Relaxed crystal structures

NaV6O15 (P-1), relaxed in r2SCAN:
{"group": "P-1", "cell": {"a": 7.163, "b": 7.929, "c": 10.072, "alpha": 70.66, "beta": 90.01, "gamma": 76.92}, "sites": [["Na", "2i", 0.2487, 0.0055, 0.0972], ["V", "2i", 0.0819, 0.6775, 0.3947], ["V", "2i", 0.1069, 0.5753, 0.0907], ["V", "2i", 0.1925, 0.2293, 0.3848], ["V", "2i", 0.3082, 0.7659, 0.619], ["V", "2i", 0.395, 0.4231, 0.9106], ["V", "2i", 0.4202, 0.3242, 0.6039], ["O", "2i", 0.0445, 0.8744, 0.2775], ["O", "2i", 0.0555, 0.7937, 0.0283], ["O", "2i", 0.0669, 0.7326, 0.5742], ["O", "2i", 0.1179, 0.5278, 0.2777], ["O", "2i", 0.129, 0.485, 0.9262], ["O", "2i", 0.1581, 0.3646, 0.5594], ["O", "2i", 0.1949, 0.217, 0.2293], ["O", "2i", 0.2499, -0.0003, 0.4992], ["O", "2i", 0.3031, 0.7834, 0.7709], ["O", "2i", 0.3431, 0.624, 0.4454], ["O", "2i", 0.3729, 0.5091, 0.0765], ["O", "2i", 0.3816, 0.4732, 0.723], ["O", "2i", 0.4334, 0.267, 0.4255], ["O", "2i", 0.4531, 0.2046, 0.9716], ["O", "2i", 0.4821, 0.1276, 0.722]]}

CsUV3O11 (P-1), relaxed in r2SCAN:
{"group": "P-1", "cell": {"a": 6.878, "b": 6.826, "c": 11.91, "alpha": 89.16, "beta": 81.79, "gamma": 120.2}, "sites": [["Cs", "2i", 0.3507, 0.172, 0.4379], ["U", "2i", 0.9382, 0.2139, 0.1815], ["V", "2i", 0.4534, 0.2222, 0.1376], ["V", "2i", 0.9216, 0.705, 0.2264], ["V", "2i", 0.4246, 0.7052, 0.225], ["O", "2i", 0.3507, 0.4157, 0.1887], ["O", "2i", 0.1388, 0.6212, 0.1925], ["O", "2i", 0.7259, 0.4187, 0.1877], ["O", "2i", 0.5206, 0.0084, 0.1878], ["O", "2i", 0.7325, 0.8033, 0.1854], ["O", "2i", 0.1467, 0.0061, 0.184], ["O", "2i", 0.8818, 0.1743, 0.3348], ["O", "2i", 0.9915, 0.2494, 0.0306], ["O", "2i", 0.5036, 0.2523, 0.0029], ["O", "2i", 0.8704, 0.6832, 0.3631], ["O", "2i", 0.3859, 0.6808, 0.3616]]}

TlNbV2O8 (P21/m), relaxed in r2SCAN:
{"group": "P2_1/m", "cell": {"a": 7.961, "b": 8.814, "c": 5.231, "beta": 79.66}, "sites": [["Tl", "2e", 0.0648, 0.25, -0.0097], ["Nb", "2e", 0.5676, 0.25, 0.0724], ["V", "4f", 0.6793, 0.0583, 0.5411], ["O", "2e", 0.4006, 0.25, 0.8995], ["O", "2e", 0.7383, 0.25, 0.3981], ["O", "4f", 0.8288, -0.048, 0.3964], ["O", "4f", 0.724, 0.1019, 0.8466], ["O", "4f", 0.5006, 0.0814, 0.3224]]}

Tl2TaV5O16 (Pm), relaxed in r2SCAN:
{"group": "Pm", "cell": {"a": 7.877, "b": 8.564, "c": 5.127, "beta": 81.16}, "sites": [["Tl", "1a", 0.065, 0, 0], ["Tl", "1b", 0.9254, 0.5, 0.9825], ["Ta", "1a", 0.5601, 0, 0.0778], ["V", "1b", 0.4115, 0.5, 0.9322], ["V", "2c", 0.6594, 0.1985, 0.5565], ["V", "2c", 0.2961, 0.3091, 0.4521], ["O", "1a", 0.3979, 0, 0.8752], ["O", "1b", 0.5642, 0.5, 0.1009], ["O", "1a", 0.7226, 0, 0.4111], ["O", "1b", 0.2258, 0.5, 0.5949], ["O", "2c", 0.8048, 0.3107, 0.4108], ["O", "2c", 0.147, 0.1943, 0.5818], ["O", "2c", 0.7153, 0.1559, 0.8653], ["O", "2c", 0.2584, 0.3547, 0.1329], ["O", "2c", 0.4825, 0.1715, 0.3257], ["O", "2c", 0.4737, 0.3403, 0.688]]}

Tl2NbV5O16 (P21/m), relaxed in r2SCAN:
{"group": "P2_1/m", "cell": {"a": 7.892, "b": 8.572, "c": 10.256, "beta": 81.27}, "sites": [["Tl", "2e", 0.0752, 0.25, -0.0043], ["Tl", "2e", 0.053, 0.25, 0.5122], ["Nb", "2e", 0.5782, 0.25, 0.0369], ["V", "2e", 0.5643, 0.25, 0.5365], ["V", "4f", 0.6808, 0.0551, 0.2816], ["V", "4f", 0.6834, 0.0562, 0.7689], ["O", "2e", 0.411, 0.25, 0.9442], ["O", "2e", 0.4164, 0.25, 0.4473], ["O", "2e", 0.7456, 0.25, 0.2067], ["O", "2e", 0.7504, 0.25, 0.701], ["O", "4f", 0.8307, -0.058, 0.2164], ["O", "4f", 0.8282, -0.0573, 0.697], ["O", "4f", 0.722, 0.1049, 0.4377], ["O", "4f", 0.7314, 0.0949, 0.9273], ["O", "4f", 0.5039, 0.0796, 0.1661], ["O", "4f", 0.5036, 0.0896, 0.654]]}

Tl2NbV5O16 (P21/m), relaxed in r2SCAN:
{"group": "P2_1/m", "cell": {"a": 15.823, "b": 8.589, "c": 5.157, "beta": 91.1}, "sites": [["Tl", "2e", 0.7794, 0.25, 0.3739], ["Tl", "2e", 0.2798, 0.25, 0.6317], ["Nb", "2e", 0.0346, 0.25, 0.5839], ["V", "2e", 0.5298, 0.25, 0.4048], ["V", "4f", 0.0906, 0.0549, 0.0896], ["V", "4f", 0.5884, 0.0584, 0.9039], ["O", "2e", 0.954, 0.25, 0.3514], ["O", "2e", 0.1229, 0.25, 0.9606], ["O", "4f", 0.1622, -0.0597, 0.9908], ["O", "4f", 0.1144, 0.0976, 0.4125], ["O", "4f", 0.0012, 0.0804, 0.8186], ["O", "2e", 0.4518, 0.25, 0.5936], ["O", "2e", 0.6251, 0.25, 1.0254], ["O", "4f", 0.6623, -0.0572, 0.996], ["O", "4f", 0.6023, 0.1041, 0.5778], ["O", "4f", 0.5031, 0.0904, 0.1702]]}

TlNbV2O8 (Pbcm), relaxed in r2SCAN:
{"group": "Pbcm", "cell": {"a": 5.249, "b": 15.938, "c": 8.798}, "sites": [["Tl", "4d", 0.3561, 0.7834, 0.25], ["Nb", "4d", 0.5906, 0.0325, 0.25], ["V", "8e", 0.0888, 0.0881, 0.0584], ["O", "4d", 0.3788, 0.9488, 0.25], ["O", "4d", 0.9612, 0.1186, 0.25], ["O", "8e", 0.9893, 0.1608, 0.9489], ["O", "8e", 0.4058, 0.1086, 0.1017], ["O", "8e", 0.8238, 0.0009, 0.0814]]}

Tl2NbV5O16 (P21/m), relaxed in r2SCAN:
{"group": "P2_1/m", "cell": {"a": 14.772, "b": 5.502, "c": 8.899, "beta": 90.08}, "sites": [["Tl", "2e", 0.1018, 0.25, 0.0572], ["Tl", "2e", 0.5996, 0.25, 0.444], ["Nb", "2e", 0.1648, 0.25, 0.5014], ["V", "2e", 0.66, 0.25, 0.003], ["V", "2e", 0.3443, 0.25, 0.2428], ["V", "2e", 0.8341, 0.25, 0.2418], ["V", "2e", 0.4392, 0.25, 0.8244], ["V", "2e", 0.9408, 0.25, 0.6873], ["O", "2e", 0.0391, 0.25, 0.5862], ["O", "2e", 0.5348, 0.25, 0.9255], ["O", "2e", 0.2849, 0.25, 0.416], ["O", "2e", 0.7759, 0.25, 0.0677], ["O", "2e", 0.4517, 0.25, 0.2775], ["O", "2e", 0.9418, 0.25, 0.2122], ["O", "2e", 0.4595, 0.25, 0.6433], ["O", "2e", 0.9605, 0.25, 0.8685], ["O", "4f", 0.1247, 0.0037, 0.3562], ["O", "4f", 0.6253, 0.0134, 0.1337], ["O", "4f", 0.1963, 0.0018, 0.6534], ["O", "4f", 0.6836, 0.0098, 0.8573]]}

Tl2NbV5O16 (P-1), relaxed in r2SCAN:
{"group": "P-1", "cell": {"a": 14.727, "b": 5.522, "c": 8.923, "alpha": 88.6, "beta": 90.34, "gamma": 89.71}, "sites": [["Tl", "2i", 0.1001, 0.2578, 0.0581], ["Tl", "2i", 0.6003, 0.2542, 0.4413], ["Nb", "2i", 0.1646, 0.247, 0.5041], ["V", "2i", 0.6572, 0.2252, -0.0031], ["V", "2i", 0.343, 0.2431, 0.2443], ["V", "2i", 0.8316, 0.2672, 0.241], ["V", "2i", 0.4393, 0.2697, 0.8224], ["V", "2i", 0.9399, 0.241, 0.6863], ["O", "2i", 0.0394, 0.241, 0.5873], ["O", "2i", 0.5381, 0.2613, 0.9254], ["O", "2i", 0.2852, 0.2499, 0.417], ["O", "2i", 0.7725, 0.2581, 0.0692], ["O", "2i", 0.4512, 0.2397, 0.2761], ["O", "2i", 0.9395, 0.2665, 0.2096], ["O", "2i", 0.459, 0.2666, 0.6421], ["O", "2i", 0.9591, 0.2404, 0.8671], ["O", "2i", 0.1239, 0.014, 0.3531], ["O", "2i", 0.1256, 0.5059, 0.3632], ["O", "2i", 0.6263, -0.0017, 0.1272], ["O", "2i", 0.6229, 0.4783, 0.1444], ["O", "2i", 0.1972, -0.0186, 0.6472], ["O", "2i", 0.1978, 0.4776, 0.6596], ["O", "2i", 0.687, 0.0284, 0.8512], ["O", "2i", 0.6847, 0.5122, 0.863]]}
